Relaxed structures from a DFT study of the recoil ejection of CH3 from the surface of α-cristobalite SiO2(101) with 4.9 Si-CH3 per nm²

They can include metastable forms, forms that only their symmetry keeps from distorting, and reference structures, such as a clean host or a free molecule. Many lattices were held, and may come from another functional. Learned potentials proposed many of the starting structures, and made any amorphous part.

A slab (8 C, 32 H, 56 O and 32 Si atoms), relaxed in r2SCAN with the first 40 atoms held:
128
Lattice="12.8567 0 0 -2.0524 12.6918 0 0 0 23.3" pbc="T T F"
H 7.08 2.814 2
H 3.353 5.987 2
H -0.375 9.16 2
H 8.755 12.333 2
H 1.73 0.184 2.474
H 10.859 3.357 2.474
H 7.132 6.53 2.474
H 3.405 9.703 2.474
O 5.86 1.102 3.332
O 2.133 4.275 3.332
O 11.262 7.448 3.332
O 7.535 10.621 3.332
Si 6.589 2.542 3.355
Si 2.862 5.715 3.355
Si -0.866 8.888 3.355
Si 8.264 12.061 3.355
Si 2.254 0.294 3.843
O 9.266 0.518 3.774
Si 11.383 3.467 3.843
O 5.539 3.691 3.774
Si 7.656 6.64 3.843
O 1.812 6.864 3.774
Si 3.929 9.813 3.843
O 10.941 10.037 3.774
O 0 2.816 3.898
O 9.129 5.989 3.898
O 5.402 9.162 3.898
O 1.675 12.335 3.898
Si 5.232 0.017 4.345
O 2.383 1.84 4.29
Si 1.505 3.19 4.345
O 11.512 5.013 4.29
Si 10.634 6.363 4.345
O 7.785 8.186 4.29
Si 6.907 9.536 4.345
O 4.058 11.358 4.29
O 7.806 2.577 4.414
O 4.078 5.75 4.414
O 0.351 8.923 4.414
O 9.48 12.096 4.414
Si 9.102 1.72 4.848
Si 5.375 4.893 4.848
Si 1.648 8.066 4.848
Si 10.777 11.239 4.848
O 10.407 2.672 4.861
O 6.68 5.845 4.861
O 2.953 9.018 4.861
O -0.774 12.191 4.861
O 5.263 0.617 5.85
O 1.536 3.789 5.85
O 10.665 6.962 5.85
O 6.938 10.135 5.85
O 8.897 1.139 6.337
O 5.17 4.312 6.337
O 1.442 7.486 6.337
O 10.572 10.658 6.337
Si 4.745 0.359 7.359
O 0.263 2.108 7.405
Si 1.018 3.533 7.359
O 9.393 5.28 7.404
Si 10.147 6.705 7.359
O 5.665 8.454 7.405
Si 6.42 9.878 7.359
O 1.938 11.626 7.403
O 11.002 0.598 7.849
Si 9.538 1.275 7.815
O 3.721 1.526 7.799
O 7.276 3.771 7.85
Si 5.811 4.448 7.815
O -0.006 4.7 7.796
O 3.548 6.945 7.85
Si 2.084 7.622 7.816
O 9.123 7.872 7.798
O -0.179 10.118 7.849
Si -1.643 10.794 7.815
O 5.396 11.046 7.797
O 9.687 2.823 8.261
O 5.959 5.996 8.261
O 2.233 9.17 8.261
O -1.495 12.342 8.261
O 5.963 0.391 8.427
Si 12.489 0.981 8.385
O 2.236 3.564 8.427
Si 8.762 4.154 8.385
O 11.364 6.736 8.427
Si 5.034 7.327 8.385
O 7.638 9.91 8.427
Si 1.308 10.501 8.385
O 8.57 0.522 8.862
Si 3.547 2.721 8.887
O 4.843 3.695 8.862
Si -0.18 5.893 8.886
O 1.115 6.869 8.862
Si 8.949 9.066 8.887
O 10.246 10.041 8.862
Si 5.222 12.239 8.886
C 12.404 1.546 10.138
C 8.679 4.722 10.136
C 4.951 7.893 10.137
C 1.224 11.069 10.136
H 11.572 2.245 10.26
H 7.862 5.439 10.253
H 4.119 8.592 10.26
H 0.407 11.786 10.252
H 0.459 2.054 10.459
H 9.6 5.209 10.463
H 5.863 8.4 10.458
H 2.145 11.556 10.462
C 3.375 2.093 10.61
C -0.349 5.262 10.608
C 8.778 8.439 10.61
C 5.052 11.608 10.608
H 2.566 1.368 10.713
H 11.71 4.524 10.707
H 7.97 7.712 10.713
H 4.254 10.87 10.707
H 12.231 0.699 10.807
H 8.483 3.878 10.805
H 4.778 7.045 10.807
H 1.028 10.225 10.804
H 4.304 1.602 10.915
H 0.587 4.784 10.914
H 9.708 7.948 10.914
H 5.987 11.13 10.916
H 3.187 2.914 11.309
H -0.551 6.078 11.308
H 8.59 9.259 11.309
H 4.85 12.425 11.308
